Relaxed surfaces of ScHg2Ag3 (P4/mmm)

Miller indices refer to the conventional cell with roughly a = 3.3 Å, c = 10.5 Å. A slab's termination, or an adsorbate's site, needn't be the most stable one. Unless it was free, the lattice is the bulk crystal's, which may come from another functional.

A (001) slab (12 Ag, 8 Hg and 4 Sc atoms, net moment 0.2 μB), relaxed in r2SCAN with the first 18 atoms held:
24
Lattice="3.4293 0 0 0 3.4293 0 0 0 52.6985" pbc="T T F"
Hg 1.715 1.715 12.098
Sc 0 0 13.883
Hg 1.715 1.715 15.668
Ag 0 0 17.311
Ag 1.715 1.715 18.813
Ag 0 0 20.315
Hg 1.715 1.715 21.958
Sc 0 0 23.742
Hg 1.715 1.715 25.528
Ag 0 0 27.171
Ag 1.715 1.715 28.673
Ag 0 0 30.175
Hg 1.715 1.715 31.819
Sc 0 0 33.604
Hg 1.715 1.715 35.389
Ag 0 0 37.031
Ag 1.715 1.715 38.534
Ag 0 0 40.036
Ag 0 0 7.541
Ag 1.715 1.715 8.921
Ag 0 0 10.465
Hg 1.715 1.715 41.674
Sc 0 0 43.443
Hg 1.715 1.715 45.202

A (407) slab (48 Ag, 32 Hg and 16 Sc atoms), relaxed in r2SCAN:
96
Lattice="3.4293 0 0 0 48.0446 0 0 0 26.1609" pbc="T T F"
Ag 1.715 18.66 7.833
Ag 1.715 42.682 7.833
Hg 1.715 14.148 8.103
Hg 1.715 38.17 8.103
Hg 1.715 2.197 8.208
Ag 0 16.456 8.223
Hg 1.715 26.219 8.208
Ag 0 40.478 8.223
Ag 0 4.5 8.406
Ag 0 28.522 8.406
Sc 0 11.888 8.812
Sc 0 35.91 8.812
Hg 1.715 21.485 8.934
Sc 0 23.931 8.88
Hg 1.715 45.507 8.934
Sc 0 47.953 8.88
Hg 1.715 9.465 9.082
Hg 1.715 33.487 9.082
Ag 0 7.192 9.712
Ag 0 31.214 9.712
Ag 0 19.277 9.905
Ag 0 43.299 9.905
Ag 1.715 16.97 10.399
Ag 1.715 40.992 10.399
Ag 1.715 5.029 10.51
Ag 1.715 29.051 10.51
Ag 0 14.722 10.715
Ag 0 38.744 10.715
Ag 0 2.769 10.876
Ag 0 26.791 10.876
Hg 1.715 12.381 11.129
Hg 1.715 36.404 11.129
Hg 1.715 0.425 11.216
Hg 1.715 24.447 11.216
Sc 0 9.922 11.61
Sc 0 21.996 11.556
Sc 0 33.944 11.61
Sc 0 46.018 11.556
Hg 1.715 7.55 12.114
Hg 1.715 31.572 12.114
Hg 1.715 19.622 12.188
Hg 1.715 43.645 12.188
Ag 0 17.297 12.616
Ag 0 41.319 12.616
Ag 0 5.262 12.748
Ag 0 29.285 12.748
Ag 1.715 15.086 12.997
Ag 1.715 39.109 12.997
Ag 1.715 3.055 13.154
Ag 1.715 27.077 13.154
Ag 0 12.878 13.402
Ag 0 36.9 13.402
Ag 0 0.847 13.541
Ag 0 24.869 13.541
Hg 1.715 10.589 14.034
Hg 1.715 22.544 13.969
Hg 1.715 34.611 14.034
Hg 1.715 46.566 13.969
Sc 0 8.218 14.538
Sc 0 32.24 14.538
Sc 0 20.17 14.602
Sc 0 44.193 14.602
Hg 1.715 17.717 14.941
Hg 1.715 41.74 14.941
Hg 1.715 5.758 15.021
Hg 1.715 29.781 15.021
Ag 0 15.372 15.273
Ag 0 39.394 15.273
Ag 0 3.418 15.438
Ag 0 27.441 15.438
Ag 1.715 13.112 15.639
Ag 1.715 37.134 15.639
Ag 1.715 1.17 15.759
Ag 1.715 25.192 15.759
Ag 0 22.884 16.253
Ag 0 46.907 16.253
Ag 0 10.949 16.435
Ag 0 34.972 16.435
Hg 1.715 8.676 17.068
Hg 1.715 32.699 17.068
Hg 1.715 20.677 17.224
Hg 1.715 44.7 17.224
Sc 0 6.254 17.338
Sc 0 18.23 17.276
Sc 0 30.276 17.338
Sc 0 42.252 17.276
Ag 0 13.637 17.744
Ag 0 37.659 17.744
Ag 0 1.688 17.933
Hg 1.715 15.94 17.941
Ag 0 25.71 17.933
Hg 1.715 39.962 17.941
Hg 1.715 3.996 18.052
Hg 1.715 28.019 18.052
Ag 1.715 23.506 18.323
Ag 1.715 47.528 18.323
